Relaxed point defects in Rh3Ni (Pm-3m)

Each is one defect in a periodic cell, named by the atoms that it adds and removes. Nearby atoms may have rearranged, and its site needn't be the most stable one. Unless it was free, the lattice is the bulk crystal's, which may come from another functional.

One interstitial H atom (HNi9Rh27, net moment 23.7 μB), relaxed in r2SCAN with the lattice free:
37
Lattice="11.2429 -3.7544 7.5084 3.7486 -7.5076 11.2617 11.2436 -11.2612 11.2626" pbc="T T T"
Rh 5.647 -3.756 5.623
Rh 5.646 -5.626 7.504
Ni 11.229 -3.755 7.507
Rh 9.388 -7.507 9.385
Rh 7.526 -5.622 9.375
Rh 11.259 -5.641 9.393
Rh 9.393 -9.385 11.261
Rh 13.14 -9.349 11.264
H 5.645 -7.508 11.261
Ni 7.555 -7.507 11.261
Ni 11.264 -7.508 11.263
Rh 9.397 -11.263 13.138
Rh 7.526 -9.394 13.145
Rh 11.26 -9.376 13.147
Rh 15.02 -9.375 13.147
Rh 13.14 -11.263 13.177
Rh 13.139 -13.144 15.018
Ni 7.521 -11.262 15.015
Ni 11.264 -11.264 15.016
Ni 15.014 -11.262 15.015
Rh 9.393 -9.389 15.013
Rh 13.14 -9.381 15.018
Rh 13.138 -15.013 16.9
Rh 11.267 -13.139 16.892
Rh 15.008 -13.148 16.884
Rh 18.768 -13.148 16.884
Rh 13.144 -11.263 16.891
Rh 16.888 -11.261 16.854
Ni 11.27 -15.013 18.768
Ni 15.013 -15.015 18.77
Ni 18.764 -15.016 18.768
Rh 16.889 -13.174 18.767
Rh 13.143 -13.139 18.768
Rh 15.008 -16.883 20.639
Rh 16.888 -15.016 20.646
Rh 20.634 -16.893 22.525
Rh 20.633 -18.768 24.402
